Relaxed point defects in Ac5Cs5Ta6Nb4O35 (P4)

Each is one defect in a periodic cell, named by the atoms that it adds and removes. Nearby atoms may have rearranged, and its site needn't be the most stable one. Unless it was free, the lattice is the bulk crystal's, which may come from another functional.

One O vacancy (Ac10Cs10Nb8O69Ta12, charge +2), loosely relaxed in r2SCAN:
109
Lattice="-8.7653 -8.7653 0 8.7653 -8.7653 0 0 -8.7653 11.4848" pbc="T T T"
O 1.676 -16.692 1.74
O -0.837 -15.854 1.739
O -7.928 -10.44 1.737
O 7.09 -9.601 1.738
O -3.508 -14.912 1.907
O 2.618 -14.021 1.907
O 0.016 -13.148 1.901
O 6.148 -12.274 1.909
O -5.257 -11.382 1.908
O 0.87 -10.514 1.926
O -1.749 -9.634 1.927
O -4.383 -8.779 1.903
O 4.385 -8.749 1.901
O 1.75 -7.893 1.926
O -0.87 -7.016 1.928
O -0.015 -4.379 1.901
O -2.62 -12.29 1.972
O 3.526 -11.383 1.969
O -3.526 -6.144 1.971
O 2.62 -5.238 1.972
Nb 3.476 -15.796 2.318
Nb -1.732 -14.054 2.318
Nb -7.032 -12.239 2.32
Nb 5.291 -10.499 2.317
Ta 0.001 -8.764 2.349
Ta 0.001 -17.53 2.409
Nb 1.766 -12.251 2.395
Nb -3.486 -10.529 2.396
Nb 3.488 -6.998 2.395
Nb -1.765 -5.277 2.396
O 3.364 -15.851 4.094
O -1.675 -14.166 4.094
O -7.091 -12.124 4.095
O 5.402 -10.442 4.093
O 0.001 -8.764 4.13
O 0 -17.528 4.176
O 1.761 -12.282 4.174
O -3.519 -10.524 4.175
O 3.521 -7.002 4.174
O -1.759 -5.246 4.175
Cs -0.875 -11.409 5.734
Cs 2.645 -9.641 5.733
Cs -2.644 -7.891 5.733
Cs 0.877 -6.123 5.734
Cs 4.384 -13.153 5.842
Cs -4.381 -13.149 5.843
Cs -0.876 -20.172 5.858
Cs 2.642 -18.407 5.856
Cs -2.639 -16.658 5.858
Cs 0.878 -14.89 5.861
O 1.752 -21.048 7.328
O -3.517 -19.287 7.33
O 0.001 -17.534 7.349
O 3.519 -15.784 7.331
O -1.751 -14.017 7.33
O 0.002 -8.771 7.3
O -5.402 -15.851 7.4
O 7.087 -14.173 7.402
O 1.679 -12.131 7.401
O -3.364 -10.447 7.402
Ta 1.765 -21.024 9.11
Ta -3.492 -19.297 9.112
Ta 0 -17.532 9.131
Ta 3.493 -15.768 9.113
Ta -1.764 -14.04 9.113
Ta 0.001 -8.767 9.064
Ta -5.28 -15.795 9.179
Ta 7.029 -14.049 9.181
Ta 1.737 -12.251 9.18
Ta -3.483 -10.504 9.181
O 0.016 -21.919 9.547
O -2.621 -21.059 9.473
O 3.528 -20.154 9.474
O 0.876 -19.287 9.534
O -1.754 -18.408 9.535
O -4.386 -17.546 9.548
O 4.387 -17.518 9.55
O 1.755 -16.657 9.534
O -0.875 -15.778 9.533
O -3.526 -14.911 9.473
O 5.258 -14.912 9.541
O -6.144 -14.024 9.542
O 2.622 -14.006 9.472
O -0.013 -13.147 9.549
O -2.619 -12.274 9.54
O 3.508 -11.388 9.542
O -7.08 -16.689 9.715
O 7.923 -15.847 9.715
O 0.843 -10.452 9.718
O -1.684 -9.609 9.716
O -1.771 -22.745 11.447
O 1.794 -21.021 11.439
O -3.488 -19.326 11.441
O 5.215 -19.302 11.448
O -5.214 -15.757 11.447
O 3.488 -15.737 11.441
O -1.792 -14.044 11.441
O 1.773 -12.316 11.447
Ac 0.928 -23.515 11.479
Ac -0.892 -20.134 11.478
Ac -5.979 -18.455 11.48
Ac 2.602 -18.422 11.478
O 0 -17.531 11.471
Ac -2.604 -16.638 11.478
Ac 5.983 -16.601 11.478
Ac 0.891 -14.929 11.479
Ac -4.377 -13.147 11.483
Ac 4.386 -13.15 11.483
Ac -0.932 -11.553 11.479

One Cs vacancy (Ac10Cs9Nb8O70Ta12, charge -1), loosely relaxed in r2SCAN:
109
Lattice="-8.7653 -8.7653 0 8.7653 -8.7653 0 0 -8.7653 11.4848" pbc="T T T"
Ac 0.887 -14.896 -0.001
Ac 4.386 -13.147 0.013
O 1.744 -16.663 1.885
O -0.87 -15.781 1.909
O -3.503 -14.897 1.903
O -0.003 -13.149 1.872
O -2.627 -12.267 1.912
O -5.259 -11.393 1.905
O -7.892 -10.513 1.911
O 0.864 -10.507 1.881
O -1.749 -9.631 1.909
O 7.025 -9.63 1.885
O -4.381 -8.77 1.864
O 4.386 -8.758 1.87
O 1.753 -7.894 1.91
O -0.861 -7.021 1.888
O 2.631 -5.26 1.907
O 0.007 -4.379 1.872
O 2.622 -14.024 1.959
O 6.146 -12.269 1.954
O 3.504 -11.381 1.955
O -3.501 -6.145 1.952
Ta 0.002 -17.529 2.322
Ta 0.003 -8.764 2.322
Nb 3.499 -15.787 2.359
Nb -1.749 -14.023 2.356
Nb -7.012 -12.27 2.357
Nb 1.743 -12.259 2.362
Nb -3.505 -10.514 2.356
Nb 5.272 -10.507 2.362
Nb 3.509 -7.013 2.355
Nb -1.739 -5.268 2.361
O 0.001 -17.528 4.104
O 3.464 -15.9 4.134
O -1.754 -14 4.139
O -7.009 -12.291 4.139
O 1.63 -12.218 4.137
O -3.531 -10.512 4.138
O 5.308 -10.395 4.137
O 0.005 -8.766 4.104
O 3.535 -7.007 4.137
O -1.629 -5.302 4.136
Cs -1.098 -20.299 5.807
Cs 2.504 -18.447 5.794
Cs -2.5 -16.613 5.795
Cs 1.103 -14.759 5.802
Cs -4.38 -13.149 5.833
Cs -0.918 -11.267 5.795
Cs 2.773 -9.858 5.804
Cs -2.769 -7.67 5.801
Cs 0.923 -6.261 5.796
O 1.746 -21.055 7.363
O -3.452 -19.154 7.367
O 0.002 -17.535 7.373
O 3.454 -15.906 7.364
O -5.236 -15.79 7.365
O 7.144 -14.085 7.365
O -1.747 -14.007 7.364
O 1.626 -12.217 7.365
O -3.524 -10.514 7.365
O 0 -8.764 7.374
Ta 1.752 -21.042 9.149
Ta -3.498 -19.275 9.144
Ta 3.502 -15.787 9.141
Ta 7.023 -14.031 9.142
Ta 1.746 -12.265 9.142
Ta 0.002 -17.532 9.156
Ta -5.252 -15.781 9.151
Ta -1.749 -14.021 9.151
Ta -3.509 -10.517 9.151
Ta 0.001 -8.765 9.158
O -2.618 -21.036 9.486
O 3.506 -20.163 9.54
O -0.873 -15.776 9.547
O -3.502 -14.9 9.542
O 5.264 -14.913 9.493
O -6.132 -14.027 9.535
O 2.623 -14.026 9.491
O -2.63 -12.27 9.54
O 3.505 -11.385 9.493
O 0.007 -21.915 9.579
O 0.877 -19.287 9.555
O -1.746 -18.401 9.582
O -4.38 -17.527 9.587
O 4.385 -17.535 9.581
O -7.007 -16.658 9.552
O 1.75 -16.661 9.578
O 7.898 -15.782 9.582
O -0.002 -13.15 9.578
O 0.87 -10.515 9.579
O -1.754 -9.641 9.553
O -1.783 -22.783 11.434
O -3.499 -19.322 11.434
O 3.504 -15.746 11.434
O 1.786 -12.272 11.435
O 1.788 -21.043 11.455
Ac -0.883 -20.167 11.477
O 5.26 -19.313 11.456
Ac -6.13 -18.415 11.477
Ac 2.635 -18.419 11.483
O 0 -17.526 11.472
Ac -2.63 -16.639 11.483
Ac 6.134 -16.643 11.477
O -5.262 -15.741 11.456
Ac 0.885 -14.895 11.476
O -1.779 -14.024 11.455
Ac 4.386 -13.148 11.469
Ac -0.885 -11.401 11.483
O 0.003 -8.767 11.472

One Ac vacancy (Ac9Cs10Nb8O70Ta12, charge -3), loosely relaxed in r2SCAN:
109
Lattice="-8.7653 -8.7653 0 8.7653 -8.7653 0 0 -8.7653 11.4848" pbc="T T T"
O 1.744 -16.697 1.921
O -0.853 -15.768 1.919
O -3.504 -14.886 1.899
O 2.517 -14.07 1.945
O -0.032 -13.116 1.926
O -2.647 -12.269 1.903
O 6.243 -12.226 1.941
O -5.264 -11.412 1.902
O 3.459 -11.286 1.939
O -7.916 -10.529 1.919
O 0.832 -10.511 1.921
O -1.764 -9.618 1.918
O 7.021 -9.602 1.921
O -4.418 -8.799 1.92
O 4.416 -8.734 1.924
O 1.763 -7.917 1.919
O -0.836 -7.023 1.919
O -3.46 -6.244 1.936
O 2.643 -5.264 1.903
O 0.031 -4.417 1.922
Ta -0.001 -17.529 2.324
Nb 3.501 -15.735 2.297
Nb -7.027 -12.281 2.35
Nb 1.79 -12.264 2.302
Nb 5.263 -10.556 2.3
Ta -0.001 -8.764 2.323
Nb 3.516 -7.025 2.348
Nb -1.792 -5.263 2.299
Nb -1.741 -14.013 2.35
Nb -3.517 -10.503 2.35
O -0.001 -17.529 4.121
O 3.505 -15.765 4.097
O -1.767 -14.017 4.147
O -7.002 -12.276 4.147
O 1.764 -12.262 4.103
O -3.514 -10.528 4.147
O 5.261 -10.53 4.1
O -0.002 -8.764 4.12
O 3.512 -6.999 4.146
O -1.765 -5.262 4.1
Cs -0.867 -20.153 5.79
Cs 2.632 -18.401 5.835
Cs -2.631 -16.659 5.837
Cs 0.864 -14.909 5.787
Cs -4.383 -13.149 5.848
Cs 4.382 -13.149 5.82
Cs -0.876 -11.396 5.842
Cs 2.623 -9.632 5.786
Cs -2.624 -7.903 5.787
Cs 0.873 -6.137 5.841
O -3.506 -19.294 7.348
O -0.002 -17.535 7.35
O 3.504 -15.769 7.347
O 6.999 -14.034 7.346
O 1.76 -12.274 7.347
O 1.766 -21.033 7.392
O -5.267 -15.77 7.393
O -1.766 -14.038 7.391
O -3.502 -10.537 7.395
O 0 -8.77 7.35
Ta -0.001 -17.534 9.149
Ta 3.519 -15.792 9.149
Ta 7.024 -14.014 9.148
Ta 1.74 -12.287 9.149
Ta -0.001 -8.768 9.15
Ta 1.792 -21.042 9.199
Ta -3.52 -19.274 9.15
Ta -5.257 -15.741 9.2
Ta -1.794 -14.024 9.198
Ta -3.51 -10.561 9.201
O -0.028 -21.885 9.503
O -2.649 -21.04 9.527
O 3.465 -20.071 9.515
O 0.848 -19.281 9.526
O -1.767 -18.397 9.533
O -4.411 -17.558 9.512
O 4.409 -17.51 9.508
O -7.016 -16.692 9.525
O 1.766 -16.673 9.529
O -0.849 -15.788 9.525
O 7.908 -15.765 9.53
O -3.466 -15.001 9.511
O 5.262 -14.893 9.533
O -6.238 -14.072 9.508
O 2.646 -14.028 9.53
O 0.027 -13.186 9.506
O -2.529 -12.231 9.508
O 3.502 -11.412 9.53
O 0.854 -10.539 9.532
O -1.749 -9.612 9.525
O -1.748 -22.774 11.433
O 1.576 -20.981 11.438
O -3.524 -19.288 11.434
O 5.321 -19.112 11.439
O -5.323 -15.949 11.44
O 3.519 -15.784 11.434
O -1.58 -14.087 11.435
O 1.75 -12.291 11.434
Ac 0.947 -23.618 11.474
Ac -0.876 -20.152 11.473
Ac 2.678 -18.479 11.473
Ac -6.148 -18.404 11.472
O 0.001 -17.533 11.464
Ac 6.145 -16.657 11.475
Ac -2.678 -16.582 11.473
Ac 0.874 -14.912 11.474
Ac 4.383 -13.149 11.479
Ac -0.951 -11.445 11.473
O -0.002 -8.767 11.465

One Ac vacancy (Ac9Cs10Nb8O70Ta12, charge -2, atomic moments summing to 0.9 μB), loosely relaxed in r2SCAN:
109
Lattice="-8.7653 -8.7653 0 8.7653 -8.7653 0 0 -8.7653 11.4848" pbc="T T T"
O 1.743 -16.693 1.909
O -0.854 -15.768 1.917
O -3.502 -14.885 1.896
O 2.523 -14.069 1.935
O -0.032 -13.114 1.919
O -2.647 -12.268 1.897
O 6.239 -12.228 1.933
O -5.266 -11.411 1.899
O 3.463 -11.283 1.939
O -7.915 -10.529 1.917
O 0.834 -10.509 1.905
O -1.764 -9.618 1.914
O 7.021 -9.603 1.91
O -4.422 -8.796 1.909
O 4.42 -8.736 1.911
O 1.763 -7.915 1.915
O -0.837 -7.024 1.904
O -3.464 -6.246 1.937
O 2.643 -5.264 1.896
O 0.029 -4.417 1.916
Ta -0.001 -17.53 2.331
Nb 3.5 -15.738 2.317
Nb 1.793 -12.265 2.309
Nb 5.264 -10.556 2.321
Ta -0.001 -8.765 2.329
Nb -1.795 -5.263 2.306
Nb -1.741 -14.012 2.362
Nb -7.027 -12.282 2.362
Nb -3.519 -10.504 2.355
Nb 3.517 -7.025 2.354
O -0.001 -17.529 4.123
O 3.497 -15.765 4.111
O 1.765 -12.26 4.103
O -3.516 -10.524 4.147
O 5.267 -10.529 4.114
O -0.001 -8.764 4.121
O 3.516 -7.002 4.146
O -1.765 -5.264 4.101
O -1.765 -14.014 4.154
O -7.004 -12.279 4.153
Cs -0.866 -20.153 5.796
Cs 2.629 -18.405 5.838
Cs -2.627 -16.658 5.839
Cs 0.864 -14.91 5.795
Cs -4.384 -13.15 5.843
Cs 4.382 -13.15 5.83
Cs -0.873 -11.395 5.836
Cs 2.62 -9.635 5.789
Cs -2.621 -7.899 5.79
Cs 0.871 -6.139 5.837
O -3.508 -19.29 7.348
O 3.507 -15.775 7.347
O 7.002 -14.031 7.341
O 1.758 -12.276 7.341
O 1.766 -21.032 7.391
O -0.002 -17.535 7.35
O -5.272 -15.771 7.38
O -1.767 -14.038 7.39
O -3.496 -10.536 7.382
O -0.001 -8.771 7.35
Ta -3.521 -19.275 9.145
Ta -0.001 -17.534 9.145
Ta 3.52 -15.791 9.144
Ta 7.024 -14.014 9.137
Ta 1.74 -12.288 9.137
Ta -0.001 -8.768 9.144
Ta 1.794 -21.042 9.193
Ta -5.258 -15.742 9.178
Ta -1.795 -14.025 9.191
Ta -3.51 -10.56 9.181
O -0.026 -21.886 9.511
O -2.647 -21.039 9.534
O 3.469 -20.069 9.515
O 0.849 -19.281 9.538
O -1.768 -18.396 9.536
O -4.415 -17.556 9.523
O 4.413 -17.512 9.521
O -7.016 -16.689 9.534
O 1.766 -16.672 9.533
O -0.85 -15.788 9.538
O 7.906 -15.765 9.532
O -3.469 -15.003 9.51
O 5.264 -14.892 9.536
O -6.229 -14.069 9.516
O 2.645 -14.028 9.535
O 0.025 -13.184 9.513
O -2.538 -12.235 9.516
O 3.5 -11.411 9.532
O 0.856 -10.538 9.533
O -1.75 -9.617 9.535
O -1.748 -22.783 11.435
O 1.584 -20.98 11.437
O -3.522 -19.284 11.435
O 5.318 -19.131 11.438
O -5.32 -15.933 11.438
O 3.517 -15.786 11.435
O -1.589 -14.089 11.436
O 1.75 -12.281 11.435
Ac 0.935 -23.624 11.472
Ac -0.886 -20.155 11.471
Ac 2.676 -18.472 11.471
Ac -6.154 -18.425 11.473
O 0 -17.532 11.463
Ac -2.678 -16.59 11.472
Ac 6.153 -16.639 11.472
Ac 0.883 -14.907 11.471
Ac 4.382 -13.148 11.476
Ac -0.937 -11.44 11.471
O -0.002 -8.768 11.464

One Nb vacancy (Ac10Cs10Nb7O70Ta12, charge -3), loosely relaxed in r2SCAN:
109
Lattice="-8.7653 -8.7653 0 8.7653 -8.7653 0 0 -8.7653 11.4848" pbc="T T T"
Ac 1.006 -14.926 0.13
Ac -6.102 -9.519 0.129
Ac -2.746 -7.856 0.118
Ac -4.409 -4.503 0.124
O 1.632 -16.708 1.822
O -3.544 -14.887 1.834
O 0.9 -10.506 1.842
O -4.326 -8.872 1.849
O 4.401 -8.729 1.838
O 1.783 -7.914 1.848
O 2.61 -5.296 1.839
O 0.006 -4.408 1.838
O -0.93 -15.784 1.917
O 2.588 -13.909 1.863
O -0.035 -13.108 1.924
O -2.656 -12.282 1.851
O 6.182 -12.236 1.923
O -5.268 -11.444 1.916
O 3.513 -11.333 1.914
O -7.945 -10.544 1.931
O -1.704 -9.68 1.923
O 7.007 -9.61 1.861
O -0.813 -7.027 1.924
O -3.394 -6.09 1.864
Ta 0.028 -17.502 2.349
Nb -1.777 -14 2.319
Nb 5.289 -10.499 2.325
Ta 0.027 -8.796 2.291
Nb 3.503 -7.014 2.335
Nb 1.721 -3.524 2.317
Nb 1.787 -12.308 2.389
Nb -3.531 -10.473 2.384
Nb -1.791 -5.3 2.391
O -1.835 -14.007 4.115
O -7.034 -12.351 4.113
O 5.273 -10.447 4.122
O 0.079 -8.792 4.087
O 3.51 -7.008 4.121
O 0.014 -17.509 4.153
O 1.769 -12.279 4.195
O -3.521 -10.503 4.19
O -1.765 -5.268 4.197
Cs 2.58 -18.517 5.728
Cs 0.757 -14.882 5.728
Cs -2.497 -7.932 5.738
Cs -0.872 -20.152 5.791
Cs -2.628 -16.669 5.816
Cs -4.377 -13.157 5.84
Cs 4.419 -13.023 5.779
Cs -0.869 -11.386 5.791
Cs 2.607 -9.63 5.807
Cs 0.878 -6.137 5.813
O 3.514 -15.777 5.998
O 1.718 -21.027 7.341
O -3.469 -19.271 7.347
O -5.276 -15.8 7.31
O -1.74 -14 7.336
O -3.502 -10.545 7.344
O -0.029 -17.546 7.353
O 3.51 -15.78 7.389
O 7.043 -14.03 7.352
O 1.74 -12.241 7.353
O 0.012 -8.785 7.351
Ta 1.753 -21.046 9.146
Ta -0.022 -17.534 9.149
Ta -5.261 -15.781 9.13
Ta -1.759 -14.028 9.14
Ta -3.505 -10.543 9.142
Ta -3.504 -19.275 9.151
Ta 7.037 -14.027 9.151
Ta 1.753 -12.247 9.151
Ta 0.008 -8.766 9.153
Ta 3.506 -15.779 9.262
O -0.001 -21.902 9.53
O -2.623 -21.046 9.505
O 3.498 -20.15 9.499
O 0.871 -19.276 9.526
O -1.75 -18.416 9.546
O -4.381 -17.54 9.497
O 4.394 -17.541 9.513
O -7.02 -16.66 9.516
O 1.744 -16.67 9.514
O -0.862 -15.771 9.503
O 7.881 -15.789 9.516
O -3.498 -14.902 9.46
O 5.267 -14.893 9.518
O -6.139 -14.019 9.47
O 2.618 -14.018 9.513
O 0.008 -13.145 9.518
O -2.618 -12.274 9.524
O 3.52 -11.411 9.498
O 0.866 -10.519 9.539
O -1.76 -9.648 9.502
O -5.243 -15.759 11.256
O 3.499 -15.782 11.306
O -1.747 -22.794 11.429
O 1.754 -21.005 11.385
O -3.497 -19.333 11.389
O 5.259 -19.292 11.426
O -1.724 -14.031 11.383
O 1.763 -12.262 11.43
O -0.067 -8.79 11.41
Ac -4.384 -21.848 11.465
Ac -0.878 -20.169 11.475
Ac 2.638 -18.476 11.46
O -0.004 -17.515 11.455
Ac 6.191 -16.655 11.458
Ac 0.816 -14.898 11.46
Ac -0.884 -11.399 11.47

One Nb vacancy (Ac10Cs10Nb7O70Ta12, charge -4, atomic moments summing to 0.8 μB), loosely relaxed in r2SCAN:
109
Lattice="-8.7653 -8.7653 0 8.7653 -8.7653 0 0 -8.7653 11.4848" pbc="T T T"
Ac 1.004 -14.93 0.138
Ac 4.355 -13.27 0.133
Ac -6.1 -9.522 0.138
Ac -2.744 -7.853 0.128
O 1.624 -16.713 1.813
O -4.323 -8.88 1.844
O 0.009 -4.405 1.849
O -0.929 -15.779 1.921
O -3.53 -14.882 1.885
O 2.582 -13.902 1.853
O -0.034 -13.107 1.921
O -2.653 -12.286 1.861
O 6.183 -12.237 1.921
O -5.272 -11.445 1.919
O 3.519 -11.335 1.913
O -7.947 -10.542 1.93
O 0.898 -10.502 1.852
O -1.706 -9.683 1.925
O 7.002 -9.614 1.875
O 4.405 -8.744 1.887
O 1.768 -7.918 1.889
O -0.814 -7.032 1.93
O -3.387 -6.087 1.857
O 2.604 -5.282 1.888
Ta 0.021 -17.501 2.349
Nb -1.77 -13.997 2.345
Ta 0.021 -8.799 2.313
Nb 3.501 -7.015 2.333
Nb 1.718 -3.517 2.341
Nb 1.788 -12.302 2.387
Nb -3.532 -10.48 2.386
Nb 5.292 -10.505 2.351
Nb -1.786 -5.301 2.392
O -1.805 -13.995 4.14
O -7.046 -12.322 4.137
O 5.283 -10.474 4.146
O 0.056 -8.802 4.109
O 3.507 -7.01 4.128
O -0.01 -17.515 4.152
O 1.762 -12.251 4.192
O -3.513 -10.531 4.191
O -1.739 -5.259 4.197
O 3.532 -15.767 4.772
Cs 2.615 -18.352 5.7
Cs 0.924 -14.907 5.709
Cs -2.657 -7.901 5.73
Cs -0.868 -20.15 5.814
Cs -2.598 -16.629 5.817
Cs 4.392 -13.184 5.764
Cs -4.419 -13.129 5.841
Cs -0.868 -11.382 5.813
Cs 2.651 -9.659 5.817
Cs 0.852 -6.182 5.811
O -5.275 -15.801 7.336
O 1.716 -21.044 7.359
O -3.469 -19.255 7.363
O -0.033 -17.533 7.368
O 3.493 -15.78 7.375
O -1.761 -13.998 7.355
O 7.055 -14.037 7.366
O 1.749 -12.234 7.369
O -3.516 -10.556 7.357
O 0.035 -8.788 7.367
Ta 1.749 -21.044 9.162
Ta -3.501 -19.279 9.165
Ta -0.017 -17.527 9.164
Ta -5.261 -15.781 9.157
Ta 3.503 -15.779 9.163
Ta -1.758 -14.025 9.158
Ta 7.032 -14.034 9.164
Ta 1.759 -12.252 9.166
Ta -3.513 -10.538 9.155
Ta 0.007 -8.77 9.169
O -2.616 -21.046 9.506
O 3.491 -20.143 9.519
O 0.863 -19.277 9.525
O -4.392 -17.548 9.522
O 4.393 -17.532 9.531
O -7.026 -16.652 9.543
O 1.752 -16.67 9.545
O -0.854 -15.764 9.519
O 7.873 -15.796 9.529
O -3.492 -14.914 9.488
O 5.256 -14.893 9.531
O -6.13 -14.014 9.498
O 2.615 -14.027 9.537
O 0.005 -13.136 9.518
O -2.632 -12.275 9.546
O 3.526 -11.42 9.515
O -1.759 -9.657 9.494
O 0 -21.914 9.552
O -1.751 -18.406 9.56
O 0.879 -10.517 9.559
O -5.242 -15.761 11.274
O -1.763 -22.796 11.436
O 1.744 -20.992 11.397
O -3.488 -19.344 11.401
O 5.263 -19.273 11.432
O 3.506 -15.78 11.432
O -1.71 -14.023 11.396
O 1.762 -12.275 11.439
O -0.086 -8.8 11.419
Ac -4.389 -21.887 11.476
Ac -0.878 -20.168 11.483
Ac 2.641 -18.439 11.471
O 0.001 -17.519 11.463
Ac 6.154 -16.649 11.469
Ac 0.851 -14.904 11.473
Ac -0.884 -11.398 11.479

One Nb vacancy (Ac10Cs10Nb7O70Ta12, charge -2, atomic moments summing to 0.8 μB), loosely relaxed in r2SCAN:
109
Lattice="-8.7653 -8.7653 0 8.7653 -8.7653 0 0 -8.7653 11.4848" pbc="T T T"
Ac 1.006 -14.924 0.127
Ac -6.101 -9.525 0.129
Ac -2.748 -7.855 0.117
Ac -4.407 -4.502 0.125
O 1.634 -16.708 1.811
O -3.551 -14.89 1.837
O -4.324 -8.869 1.848
O 4.397 -8.725 1.847
O 2.612 -5.302 1.842
O 0.004 -4.406 1.85
O -0.926 -15.786 1.918
O 2.584 -13.912 1.859
O -0.04 -13.115 1.906
O -2.652 -12.279 1.859
O 6.177 -12.234 1.918
O -5.261 -11.443 1.928
O 3.508 -11.338 1.918
O -7.94 -10.545 1.93
O 0.897 -10.508 1.853
O -1.699 -9.673 1.901
O 7.009 -9.61 1.885
O 1.789 -7.91 1.855
O -0.816 -7.024 1.927
O -3.397 -6.089 1.863
Nb -1.78 -14.004 2.316
Nb 5.286 -10.498 2.33
Ta 0.03 -8.791 2.29
Nb 1.725 -3.524 2.32
Ta 0.038 -17.504 2.357
Nb 1.78 -12.318 2.393
Nb -3.524 -10.463 2.388
Nb 3.503 -7.013 2.37
Nb -1.8 -5.296 2.399
O -1.828 -14.012 4.113
O -7.03 -12.349 4.116
O 5.264 -10.455 4.126
O 0.072 -8.788 4.087
O 0.046 -17.5 4.161
O 1.761 -12.308 4.2
O -3.508 -10.476 4.195
O 3.51 -7.004 4.151
O -1.789 -5.269 4.205
Cs 2.574 -18.614 5.707
Cs 0.669 -14.864 5.683
Cs -2.403 -7.952 5.695
Cs -0.872 -20.152 5.788
Cs -2.657 -16.693 5.825
Cs 4.427 -12.925 5.771
Cs -0.868 -11.39 5.806
Cs 2.578 -9.606 5.815
Cs 0.907 -6.108 5.826
Cs -4.349 -13.18 5.853
O 3.514 -15.777 6.017
O 1.729 -21.027 7.338
O -3.474 -19.267 7.343
O -0.033 -17.542 7.343
O -5.278 -15.802 7.311
O 3.512 -15.782 7.34
O -1.73 -14.008 7.332
O 7.038 -14.039 7.345
O -3.514 -10.533 7.344
O 0.009 -8.774 7.346
O 1.745 -12.26 7.354
Ta -1.717 -22.786 9.143
Ta 1.76 -21.044 9.143
Ta -3.51 -19.277 9.147
Ta -0.034 -17.54 9.139
Ta -5.261 -15.781 9.127
Ta -1.758 -14.031 9.137
Ta -3.501 -10.547 9.142
Ta 0.008 -8.762 9.148
Ta 1.747 -12.244 9.152
O 1.761 -16.655 9.432
Ta 3.504 -15.779 9.415
O 5.248 -14.908 9.443
O 0.001 -21.902 9.526
O -2.625 -21.049 9.494
O 3.499 -20.146 9.505
O 0.873 -19.272 9.512
O -1.752 -18.416 9.547
O -4.385 -17.543 9.502
O 4.391 -17.53 9.502
O -7.023 -16.659 9.527
O -0.858 -15.772 9.502
O 7.878 -15.788 9.517
O -3.496 -14.904 9.461
O -6.138 -14.017 9.477
O 2.617 -14.03 9.506
O 0.006 -13.143 9.518
O -2.621 -12.275 9.521
O 3.52 -11.418 9.494
O 0.869 -10.516 9.533
O -1.759 -9.648 9.491
O -5.238 -15.758 11.256
O 3.497 -15.785 11.319
O -1.794 -22.801 11.411
O 1.749 -20.995 11.386
O -3.499 -19.342 11.39
O 5.266 -19.265 11.425
O 0.044 -17.507 11.436
O -1.72 -14.032 11.385
O 1.765 -12.277 11.429
O -0.08 -8.799 11.412
Ac -4.376 -21.8 11.483
Ac -0.875 -20.169 11.471
Ac 2.628 -18.523 11.479
Ac 6.234 -16.673 11.476
Ac 0.769 -14.881 11.478
Ac -0.884 -11.398 11.472

One interstitial Cs atom (Ac10Cs11Nb8O70Ta12, charge +1), loosely relaxed in r2SCAN:
111
Lattice="-8.7653 -8.7653 0 8.7653 -8.7653 0 0 -8.7653 11.4848" pbc="T T T"
Ac 0.86 -14.88 0.02
Ac 4.369 -13.168 0.035
Ac -0.859 -11.382 0.03
O -3.514 -10.468 0.011
Ac -6.109 -9.662 0.031
Ac 2.658 -9.663 0.021
O -0.043 -8.777 0.036
O 8.718 -8.779 0.005
Ac -2.633 -7.888 0.025
Ac 6.134 -7.889 0.032
O -5.206 -7.004 0.012
Ac 0.864 -6.115 0.03
O -1.744 -5.311 0.011
Ac 4.365 -4.405 0.022
Ac -0.86 -2.615 0.019
O 1.716 -16.666 1.87
O 2.603 -14.015 1.893
O -0.007 -13.136 1.942
O -2.62 -12.304 1.859
O 6.135 -12.243 1.866
O -5.266 -11.419 1.896
O 3.519 -11.406 1.941
O -7.882 -10.503 1.946
O 0.901 -10.518 1.901
O 1.777 -7.89 1.871
O 2.617 -5.267 1.945
O 0.012 -4.358 1.892
O -0.869 -15.789 1.964
O -3.505 -14.902 1.954
O -1.733 -9.644 1.991
O 7.021 -9.638 1.965
O -4.387 -8.774 1.993
O 4.384 -8.764 1.956
O -0.861 -7.014 1.99
O -3.512 -6.132 1.993
Nb 3.435 -15.772 2.328
Nb -3.504 -10.588 2.324
Ta 0.065 -8.771 2.3
Nb -1.743 -5.197 2.326
Ta -0.008 -17.541 2.374
Nb -1.739 -14.042 2.401
Nb -7.012 -12.266 2.389
Nb 1.754 -12.264 2.389
Nb 5.256 -10.506 2.402
Nb 3.512 -7.002 2.402
O 3.37 -15.745 4.12
O -3.528 -10.663 4.116
O 0.133 -8.79 4.093
O -1.718 -5.122 4.118
O 0.027 -17.524 4.156
O -1.761 -13.999 4.182
O -7.011 -12.271 4.173
O 1.758 -12.271 4.173
O 5.265 -10.541 4.183
Cs -2.617 -7.896 4.222
O 3.487 -7.015 4.184
Cs -0.862 -20.135 5.837
Cs 2.621 -18.413 5.837
Cs -2.615 -16.663 5.845
Cs 0.854 -14.907 5.836
Cs -0.859 -11.38 5.842
Cs 2.636 -9.64 5.833
Cs 0.868 -6.136 5.844
Cs -4.386 -13.167 5.86
Cs 4.373 -13.15 5.865
Cs 6.136 -16.658 7.318
O 1.755 -21.035 7.395
O -3.491 -19.31 7.39
O 0.026 -17.528 7.393
O -5.289 -15.788 7.39
O 3.383 -15.761 7.443
O -1.754 -14.009 7.39
O 7.04 -13.909 7.445
O 1.751 -12.266 7.395
O -3.527 -10.642 7.444
O 0.129 -8.79 7.45
Ta -1.744 -22.735 9.24
Ta 1.756 -21.037 9.183
Ta -3.51 -19.276 9.175
Ta -0.007 -17.541 9.177
Ta -5.249 -15.772 9.174
Ta 3.449 -15.774 9.238
Ta -1.743 -14.038 9.175
Ta 1.755 -12.272 9.183
Ta -3.509 -10.579 9.24
Ta 0.061 -8.774 9.243
O 4.379 -17.541 9.537
O 7.897 -15.775 9.539
O 5.252 -14.898 9.534
O -1.74 -9.651 9.538
O 0.009 -21.893 9.612
O -2.633 -21.016 9.65
O 3.504 -20.187 9.614
O 0.889 -19.276 9.581
O -1.75 -18.411 9.568
O -4.383 -17.532 9.558
O -0.872 -15.783 9.567
O -3.504 -14.903 9.557
O -6.144 -14.033 9.577
O 2.606 -14.021 9.606
O -0.006 -13.139 9.578
O -2.621 -12.3 9.646
O 3.519 -11.409 9.575
O 0.904 -10.524 9.621
O 1.729 -16.664 9.653
O -6.987 -16.649 9.658
O -1.736 -22.843 11.464
O 1.752 -21.037 11.477
O 5.255 -19.238 11.466
O 3.551 -15.765 11.465
O 1.759 -12.274 11.476
